Relaxed structures from a DFT study of Pt(MeCp)Me3 adsorbed on bare θ-TaN(0001), ending in Ta

They can include metastable forms and reference structures, such as a clean host or a free molecule. Learned potentials proposed many of the starting structures, and made any amorphous part.

A slab (C9H16N36PtTa48), relaxed in r2SCAN+rVV10 with the first 36 atoms held:
110
Lattice="10.1499 0 0 -5.0749 8.79 0 0 0 30" pbc="T T F"
Ta 0 0 5
Ta 5.075 0 5
Ta 2.537 1.465 5
Ta 7.612 1.465 5
Ta 0 2.93 5
Ta 5.075 2.93 5
Ta -2.537 4.395 5
Ta 2.537 4.395 5
Ta 0 5.86 5
Ta 5.075 5.86 5
Ta -2.537 7.325 5
Ta 2.537 7.325 5
N 3.383 0 6.44
N 8.458 0 6.44
N 0.846 1.465 6.44
N 5.921 1.465 6.44
N -1.692 2.93 6.44
N 3.383 2.93 6.44
N 0.846 4.395 6.44
N 5.921 4.395 6.44
N -1.692 5.86 6.44
N 3.383 5.86 6.44
N -4.229 7.325 6.44
N 0.846 7.325 6.44
Ta 0 0 7.88
Ta 5.075 0 7.88
Ta 2.537 1.465 7.88
Ta 7.612 1.465 7.88
Ta 0 2.93 7.88
Ta 5.075 2.93 7.88
Ta -2.537 4.395 7.88
Ta 2.537 4.395 7.88
Ta 0 5.86 7.88
Ta 5.075 5.86 7.88
Ta -2.537 7.325 7.88
Ta 2.537 7.325 7.88
N 8.456 0.001 9.322
N 0.846 1.466 9.325
N 5.92 1.465 9.326
N 3.386 2.928 9.323
N 8.457 2.929 9.324
N 0.845 4.393 9.323
N 5.921 4.392 9.324
N -1.692 5.859 9.322
N 3.384 5.861 9.322
N 0.844 7.325 9.325
N 5.919 7.324 9.322
N -1.691 8.789 9.323
Ta 5.075 0.001 10.772
Ta 10.147 0.002 10.765
Ta 2.541 1.462 10.766
Ta 7.609 1.467 10.772
Ta -0.001 2.93 10.77
Ta 5.075 2.929 10.773
Ta 2.543 4.395 10.763
Ta 7.611 4.394 10.765
Ta 0 5.854 10.767
Ta 5.075 5.859 10.768
Ta -2.542 7.32 10.764
Ta 2.536 7.327 10.764
N 0.851 1.468 12.18
N 5.913 1.469 12.204
N -1.685 2.927 12.194
N 3.378 2.927 12.191
N 0.858 4.388 12.185
N 5.912 4.396 12.189
N -1.683 5.872 12.181
N 3.385 5.865 12.18
N 0.841 7.318 12.181
N 5.911 7.327 12.186
N -1.696 8.779 12.181
N 3.384 8.782 12.185
Ta 2.499 1.46 13.644
Ta 7.624 1.465 13.649
Ta 2.508 4.385 13.626
Ta 2.545 7.309 13.638
Ta -2.518 7.366 13.639
Ta 5.067 8.777 13.639
Ta 0.036 2.914 13.655
Ta 5.047 2.936 13.709
Ta -2.505 4.439 13.667
Ta 0.029 5.891 13.657
Ta 5.059 5.873 13.652
Ta -0.016 8.746 13.651
C 5.954 4.387 15.326
C 7.783 2.859 15.5
C 6.443 2.054 15.563
H 4.315 2.816 15.607
H 5.465 5.313 15.737
C 7.422 4.313 15.757
C 5.387 3.079 15.933
H 8.617 2.528 16.126
H 6.405 1.13 16.151
H 3.457 4.781 17.086
C -2.434 4.874 17.1
H -2.724 5.925 17.169
H 2.944 2.167 17.309
H -1.381 4.776 17.372
H 4.132 0.892 17.698
H 7.138 4.324 17.9
C 3.696 1.84 18.031
Pt 5.222 3.156 18.048
C 4.015 4.768 18.025
H 4.678 5.634 18.089
H 3.348 4.731 18.885
H 3.268 1.744 19.027
C 5.326 3.146 20.123
H 5.819 2.223 20.454
H 5.917 3.993 20.485
H 4.344 3.188 20.602

A slab (C9H16N36PtTa48), relaxed in r2SCAN+rVV10 with the first 36 atoms held:
110
Lattice="10.1499 0 0 -5.0749 8.79 0 0 0 30" pbc="T T F"
Ta 0 0 5
Ta 5.075 0 5
Ta 2.537 1.465 5
Ta 7.612 1.465 5
Ta 0 2.93 5
Ta 5.075 2.93 5
Ta -2.537 4.395 5
Ta 2.537 4.395 5
Ta 0 5.86 5
Ta 5.075 5.86 5
Ta -2.537 7.325 5
Ta 2.537 7.325 5
N 3.383 0 6.44
N 8.458 0 6.44
N 0.846 1.465 6.44
N 5.921 1.465 6.44
N -1.692 2.93 6.44
N 3.383 2.93 6.44
N 0.846 4.395 6.44
N 5.921 4.395 6.44
N -1.692 5.86 6.44
N 3.383 5.86 6.44
N -4.229 7.325 6.44
N 0.846 7.325 6.44
Ta 0 0 7.88
Ta 5.075 0 7.88
Ta 2.537 1.465 7.88
Ta 7.612 1.465 7.88
Ta 0 2.93 7.88
Ta 5.075 2.93 7.88
Ta -2.537 4.395 7.88
Ta 2.537 4.395 7.88
Ta 0 5.86 7.88
Ta 5.075 5.86 7.88
Ta -2.537 7.325 7.88
Ta 2.537 7.325 7.88
N 8.456 0.004 9.332
N 0.842 1.464 9.326
N 5.928 1.462 9.329
N 3.384 2.929 9.316
N 8.458 2.924 9.333
N 0.84 4.393 9.327
N 5.921 4.394 9.318
N -1.69 5.857 9.323
N 3.378 5.862 9.319
N 0.845 7.323 9.325
N 5.917 7.329 9.32
N -1.688 8.789 9.318
Ta 10.147 0.002 10.777
Ta 2.542 1.462 10.751
Ta 7.618 1.467 10.801
Ta -0.001 2.924 10.783
Ta 5.079 2.928 10.757
Ta 2.532 4.393 10.757
Ta 7.609 4.393 10.766
Ta -0.004 5.857 10.778
Ta 5.066 5.864 10.753
Ta -2.537 7.325 10.755
Ta 2.533 7.329 10.769
Ta 0.008 8.789 10.768
N 8.457 0.006 12.237
N 0.861 1.45 12.201
N 5.936 1.463 12.226
N -1.688 2.941 12.237
N 3.392 2.93 12.157
N 0.847 4.393 12.191
N 5.894 4.404 12.153
N -1.7 5.866 12.173
N 3.374 5.856 12.168
N 0.839 7.314 12.197
N 5.919 7.32 12.176
N -1.686 8.783 12.163
Ta 2.592 1.465 13.598
Ta 5.049 2.964 13.621
Ta 2.575 4.413 13.617
Ta 7.571 4.455 13.643
Ta 5.08 5.859 13.612
Ta -2.546 7.334 13.611
Ta 2.504 7.286 13.634
Ta -0.026 8.756 13.64
Ta 7.619 1.49 13.743
Ta 0.057 2.95 13.686
Ta -0.008 5.839 13.697
Ta -5.044 8.769 13.67
C 1.081 1.463 15.272
C 5.774 1.501 15.276
C 3.406 8.603 15.304
H 2.148 1.545 15.648
H 5.24 0.605 15.71
H 0.569 2.361 15.717
H 5.164 2.376 15.663
Pt -1.451 3.719 15.706
H 2.772 7.748 15.69
H 4.406 8.296 15.7
H 0.711 0.627 15.885
H 8.205 0.669 15.942
H 6.685 1.613 15.892
H 0.184 6.642 16.852
H -2.514 5.981 17.273
H 1.398 5.469 17.366
C -2.043 5.036 17.5
H 6.389 3.628 17.642
C 0.419 5.884 17.607
C 7.454 3.796 17.686
C -0.626 4.825 17.651
C 8.462 2.814 17.967
C -0.433 3.455 17.983
H 8.279 1.769 18.175
H 0.524 2.986 18.157
H 0.487 6.39 18.576

A slab (C9H16N36PtTa48), relaxed in rev-vdW-DF2 with the first 36 atoms held:
110
Lattice="10.1844 0 0 -5.0922 8.8199 0 0 0 30.102" pbc="T T F"
Ta 0 0 5.017
Ta 5.092 0 5.017
Ta 2.546 1.47 5.017
Ta 7.638 1.47 5.017
Ta 0 2.94 5.017
Ta 5.092 2.94 5.017
Ta -2.546 4.41 5.017
Ta 2.546 4.41 5.017
Ta 0 5.88 5.017
Ta 5.092 5.88 5.017
Ta -2.546 7.35 5.017
Ta 2.546 7.35 5.017
N 3.394 0 6.462
N 8.487 0 6.462
N 0.849 1.47 6.462
N 5.941 1.47 6.462
N -1.698 2.94 6.462
N 3.395 2.94 6.462
N 0.849 4.41 6.462
N 5.941 4.41 6.462
N -1.698 5.88 6.462
N 3.394 5.88 6.462
N -4.243 7.35 6.462
N 0.849 7.35 6.462
Ta 0 0 7.907
Ta 5.092 0 7.907
Ta 2.546 1.47 7.907
Ta 7.638 1.47 7.907
Ta 0 2.94 7.907
Ta 5.092 2.94 7.907
Ta -2.546 4.41 7.907
Ta 2.546 4.41 7.907
Ta 0 5.88 7.907
Ta 5.092 5.88 7.907
Ta -2.546 7.35 7.907
Ta 2.546 7.35 7.907
N 8.485 0.002 9.354
N 0.849 1.47 9.357
N 5.94 1.47 9.357
N 3.397 2.939 9.355
N 8.486 2.939 9.356
N 0.848 4.409 9.355
N 5.941 4.407 9.356
N -1.698 5.879 9.354
N 3.395 5.881 9.354
N 0.847 7.35 9.357
N 5.939 7.35 9.354
N -1.697 8.819 9.356
Ta 5.093 0.001 10.807
Ta 10.181 0.002 10.803
Ta 2.55 1.468 10.803
Ta 7.635 1.472 10.809
Ta -0.001 2.94 10.806
Ta 5.093 2.94 10.808
Ta 2.552 4.41 10.8
Ta 7.637 4.41 10.8
Ta 0 5.874 10.803
Ta 5.092 5.879 10.804
Ta -2.551 7.346 10.801
Ta 2.544 7.352 10.802
N 0.852 1.473 12.22
N 5.932 1.477 12.242
N -1.691 2.94 12.233
N 3.393 2.937 12.232
N 0.86 4.403 12.226
N 5.935 4.41 12.231
N -1.69 5.891 12.222
N 3.398 5.884 12.222
N 0.845 7.343 12.22
N 5.931 7.351 12.229
N -1.702 8.809 12.22
N 3.394 8.814 12.228
Ta 2.512 1.464 13.686
Ta 7.648 1.476 13.693
Ta 0.033 2.924 13.695
Ta 2.519 4.397 13.669
Ta -2.515 4.452 13.71
Ta 0.024 5.911 13.698
Ta 5.075 5.891 13.694
Ta 2.552 7.335 13.683
Ta -2.525 7.389 13.683
Ta -0.016 8.778 13.69
Ta 5.083 8.809 13.684
Ta 5.071 2.944 13.752
C 5.968 4.407 15.38
C 6.475 2.076 15.63
C 7.807 2.88 15.561
H 4.331 2.824 15.666
C 7.441 4.338 15.811
H 5.473 5.342 15.79
C 5.406 3.095 15.99
H 6.442 1.143 16.215
H 8.65 2.552 16.189
H 3.411 4.732 17.181
C -2.45 4.902 17.157
H -2.733 5.964 17.227
H 2.967 2.081 17.338
H -1.392 4.793 17.44
H 4.183 0.819 17.755
H 7.135 4.352 17.954
C 3.716 1.764 18.08
Pt 5.23 3.118 18.12
C 3.997 4.73 18.112
H 4.659 5.609 18.155
H 3.348 4.69 18.995
H 3.269 1.659 19.075
C 5.327 3.038 20.203
H 5.838 2.108 20.51
H 5.906 3.891 20.594
H 4.334 3.05 20.678

A slab (C9H16N36PtTa48), relaxed in vdW-DF2 with the first 36 atoms held:
110
Lattice="10.427 0 0 -5.2135 9.03 0 0 0 30.819" pbc="T T F"
Ta 0 0 5.137
Ta 5.214 0 5.137
Ta 2.606 1.505 5.137
Ta 7.82 1.505 5.137
Ta 0 3.01 5.137
Ta 5.214 3.01 5.137
Ta -2.606 4.515 5.137
Ta 2.606 4.515 5.137
Ta 0 6.02 5.137
Ta 5.213 6.02 5.137
Ta -2.606 7.525 5.137
Ta 2.606 7.525 5.137
N 3.475 0 6.616
N 8.689 0 6.616
N 0.869 1.505 6.616
N 6.083 1.505 6.616
N -1.738 3.01 6.616
N 3.475 3.01 6.616
N 0.869 4.515 6.616
N 6.083 4.515 6.616
N -1.738 6.02 6.616
N 3.475 6.02 6.616
N -4.345 7.525 6.616
N 0.869 7.525 6.616
Ta 0 0 8.095
Ta 5.214 0 8.095
Ta 2.606 1.505 8.095
Ta 7.82 1.505 8.095
Ta 0 3.01 8.095
Ta 5.214 3.01 8.095
Ta -2.606 4.515 8.095
Ta 2.606 4.515 8.095
Ta 0 6.02 8.095
Ta 5.213 6.02 8.095
Ta -2.606 7.525 8.095
Ta 2.606 7.525 8.095
N 8.687 0.002 9.577
N 0.869 1.505 9.578
N 6.083 1.506 9.58
N 3.479 3.009 9.576
N 8.687 3.009 9.579
N 0.869 4.514 9.576
N 6.083 4.512 9.58
N -1.739 6.018 9.577
N 3.477 6.021 9.576
N 0.868 7.525 9.578
N 6.08 7.524 9.577
N -1.737 9.029 9.577
Ta 5.214 0.002 11.063
Ta 10.424 0.003 11.06
Ta 2.612 1.502 11.058
Ta 7.817 1.51 11.073
Ta -0.001 3.01 11.061
Ta 5.216 3.01 11.07
Ta 2.616 4.517 11.056
Ta 7.818 4.513 11.065
Ta -0.001 6.014 11.059
Ta 5.214 6.019 11.065
Ta -2.614 7.518 11.059
Ta 2.605 7.53 11.06
N 8.687 0.001 12.515
N 0.876 1.51 12.496
N 6.074 1.514 12.532
N -1.734 3.009 12.523
N 3.479 3.007 12.515
N 0.886 4.509 12.499
N 6.075 4.513 12.525
N -1.734 6.021 12.511
N 3.481 6.03 12.506
N 0.861 7.519 12.499
N 6.067 7.525 12.512
N -1.745 9.014 12.498
Ta 2.564 1.496 14.011
Ta 7.829 1.516 14.047
Ta 0.059 2.995 14.012
Ta 2.572 4.507 13.994
Ta 5.19 6.036 14.032
Ta 0.031 6.055 14.022
Ta 2.617 7.517 14.015
Ta -2.584 7.566 14.01
Ta -0.021 8.976 14.012
Ta 5.203 9.018 14.015
Ta 5.177 3.017 14.088
Ta -2.566 4.557 14.074
C 6.085 4.484 15.852
C 7.902 2.929 16.018
C 6.582 2.146 16.067
H 4.45 2.906 16.079
C 7.573 4.406 16.209
H 5.6 5.407 16.24
C 5.499 3.161 16.401
H 6.542 1.206 16.615
H 8.739 2.583 16.622
C -2.417 5.064 17.498
H -2.667 6.128 17.505
H 3 1.97 17.675
H 3.463 4.897 17.712
H -1.339 4.967 17.653
H 4.233 0.744 18.119
C 3.704 1.645 18.441
H 7.506 4.594 18.371
Pt 5.184 3.105 18.617
C 4.041 4.852 18.634
H 4.771 5.664 18.68
H 3.215 1.498 19.4
H 3.403 4.847 19.515
C 5.184 2.954 20.745
H 5.625 1.995 21.037
H 4.177 3.017 21.162
H 5.791 3.762 21.164

A slab (C9H16N36PtTa48), relaxed in rev-vdW-DF2 with the first 36 atoms held:
110
Lattice="10.1844 0 0 -5.0922 8.8199 0 0 0 30.102" pbc="T T F"
Ta 0 0 5.017
Ta 5.092 0 5.017
Ta 2.546 1.47 5.017
Ta 7.638 1.47 5.017
Ta 0 2.94 5.017
Ta 5.092 2.94 5.017
Ta -2.546 4.41 5.017
Ta 2.546 4.41 5.017
Ta 0 5.88 5.017
Ta 5.092 5.88 5.017
Ta -2.546 7.35 5.017
Ta 2.546 7.35 5.017
N 3.394 0 6.462
N 8.487 0 6.462
N 0.849 1.47 6.462
N 5.941 1.47 6.462
N -1.698 2.94 6.462
N 3.395 2.94 6.462
N 0.849 4.41 6.462
N 5.941 4.41 6.462
N -1.698 5.88 6.462
N 3.394 5.88 6.462
N -4.243 7.35 6.462
N 0.849 7.35 6.462
Ta 0 0 7.907
Ta 5.092 0 7.907
Ta 2.546 1.47 7.907
Ta 7.638 1.47 7.907
Ta 0 2.94 7.907
Ta 5.092 2.94 7.907
Ta -2.546 4.41 7.907
Ta 2.546 4.41 7.907
Ta 0 5.88 7.907
Ta 5.092 5.88 7.907
Ta -2.546 7.35 7.907
Ta 2.546 7.35 7.907
N 3.399 0 9.349
N 3.396 2.94 9.347
N 8.485 0.004 9.363
N 0.845 1.469 9.357
N 5.949 1.467 9.361
N 8.487 2.935 9.365
N 0.843 4.408 9.359
N 5.941 4.41 9.35
N -1.696 5.878 9.356
N 3.39 5.883 9.351
N 0.848 7.348 9.357
N -4.247 7.354 9.352
Ta 10.182 0.002 10.813
Ta 2.551 1.468 10.786
Ta 7.644 1.472 10.837
Ta -0.001 2.934 10.819
Ta 5.096 2.938 10.793
Ta 2.54 4.408 10.794
Ta 7.635 4.409 10.802
Ta -0.004 5.877 10.813
Ta 5.084 5.884 10.79
Ta -2.546 7.351 10.792
Ta 2.542 7.354 10.805
Ta 0.009 8.819 10.805
N 0.863 1.455 12.24
N 3.403 2.94 12.2
N 0.851 4.408 12.232
N 5.917 4.418 12.195
N -1.705 5.887 12.212
N 3.387 5.878 12.211
N 0.841 7.338 12.24
N 5.94 7.346 12.218
N -1.692 8.815 12.205
N 8.486 0.007 12.277
N 5.956 1.469 12.267
N -1.694 2.951 12.279
Ta 2.599 1.47 13.639
Ta 0.054 2.961 13.728
Ta 5.067 2.975 13.664
Ta 2.582 4.427 13.661
Ta 7.601 4.47 13.689
Ta -0.007 5.857 13.736
Ta 5.1 5.88 13.658
Ta 2.514 7.31 13.676
Ta -2.555 7.358 13.655
Ta -5.062 8.804 13.711
Ta -0.029 8.786 13.684
Ta 7.643 1.492 13.787
C 1.084 1.469 15.319
C 5.79 1.502 15.322
C 3.419 8.633 15.349
H 2.163 1.559 15.693
H 5.174 2.385 15.71
H 2.781 7.768 15.737
H 4.429 8.32 15.742
H 5.25 0.599 15.758
H 0.568 2.379 15.761
Pt -1.489 3.689 15.764
H 6.706 1.615 15.945
H 0.717 0.637 15.953
H 8.237 0.673 15.997
H 0.272 6.554 16.922
H -2.47 5.988 17.335
H 1.446 5.339 17.476
C -2.028 5.021 17.564
H 6.379 3.669 17.724
C -0.614 4.764 17.732
C 0.468 5.791 17.694
C 7.457 3.801 17.766
C 8.432 2.787 18.068
C -0.471 3.387 18.08
H 8.212 1.744 18.288
H 0.475 2.884 18.269
H 0.538 6.311 18.665

A slab (C9H16N36PtTa48), relaxed in vdW-DF2 with the first 36 atoms held:
110
Lattice="10.427 0 0 -5.2135 9.03 0 0 0 30.819" pbc="T T F"
Ta 0 0 5.137
Ta 5.214 0 5.137
Ta 2.606 1.505 5.137
Ta 7.82 1.505 5.137
Ta 0 3.01 5.137
Ta 5.214 3.01 5.137
Ta -2.606 4.515 5.137
Ta 2.606 4.515 5.137
Ta 0 6.02 5.137
Ta 5.213 6.02 5.137
Ta -2.606 7.525 5.137
Ta 2.606 7.525 5.137
N 3.475 0 6.616
N 8.689 0 6.616
N 0.869 1.505 6.616
N 6.083 1.505 6.616
N -1.738 3.01 6.616
N 3.475 3.01 6.616
N 0.869 4.515 6.616
N 6.083 4.515 6.616
N -1.738 6.02 6.616
N 3.475 6.02 6.616
N -4.345 7.525 6.616
N 0.869 7.525 6.616
Ta 0 0 8.095
Ta 5.214 0 8.095
Ta 2.606 1.505 8.095
Ta 7.82 1.505 8.095
Ta 0 3.01 8.095
Ta 5.214 3.01 8.095
Ta -2.606 4.515 8.095
Ta 2.606 4.515 8.095
Ta 0 6.02 8.095
Ta 5.213 6.02 8.095
Ta -2.606 7.525 8.095
Ta 2.606 7.525 8.095
N 3.48 0 9.572
N 8.688 0.004 9.588
N 0.865 1.504 9.581
N 6.09 1.502 9.585
N 3.477 3.009 9.57
N 8.689 3.004 9.589
N 0.863 4.513 9.582
N 6.083 4.514 9.573
N -1.737 6.017 9.578
N 3.471 6.023 9.574
N 0.868 7.523 9.581
N 6.079 7.529 9.574
Ta 2.613 1.503 11.045
Ta 5.204 6.025 11.047
Ta -2.607 7.527 11.049
Ta -0.002 0.004 11.073
Ta 5.223 -0.001 11.063
Ta 7.827 1.506 11.098
Ta -0.001 3.003 11.078
Ta 5.219 3.008 11.052
Ta 2.6 4.513 11.05
Ta 7.816 4.513 11.061
Ta -0.006 6.015 11.072
Ta 2.602 7.529 11.063
N 0.884 1.49 12.534
N 3.488 3.007 12.487
N 0.869 4.509 12.514
N 6.058 4.523 12.481
N -1.753 6.024 12.495
N 3.463 6.019 12.493
N 0.862 7.513 12.527
N 6.079 7.525 12.502
N -1.73 9.027 12.491
N 8.691 0.006 12.571
N 6.1 1.504 12.558
N -1.735 3.02 12.57
Ta 2.656 1.506 13.975
Ta 5.181 3.049 13.998
Ta 2.648 4.537 13.987
Ta 7.779 4.577 14.033
Ta 5.225 6.019 13.983
Ta -2.618 7.531 13.981
Ta 2.576 7.48 14.012
Ta -5.185 9.005 14.046
Ta -0.036 8.99 14.016
Ta 7.822 1.532 14.116
Ta 0.059 3.041 14.06
Ta 0.006 6.013 14.065
C 5.915 1.545 15.749
C 1.148 1.482 15.761
C 3.497 8.816 15.787
H 5.363 0.654 16.146
H 2.218 1.548 16.103
H 5.3 2.415 16.109
Pt -1.517 3.799 16.132
H 2.866 7.953 16.134
H 0.665 2.364 16.224
H 4.483 8.547 16.209
H 0.78 0.626 16.339
H 8.382 0.632 16.402
H 6.804 1.629 16.384
H 0.374 6.612 17.567
H -2.355 5.99 17.986
H 1.566 5.401 18.055
C -1.901 5.025 18.153
C -0.485 4.785 18.333
C 0.594 5.833 18.304
H 6.769 3.653 18.355
C 7.839 3.792 18.356
C -1.599 2.793 18.665
C -0.326 3.408 18.663
H 0.618 2.916 18.843
H 8.624 1.752 18.872
H 0.683 6.32 19.282
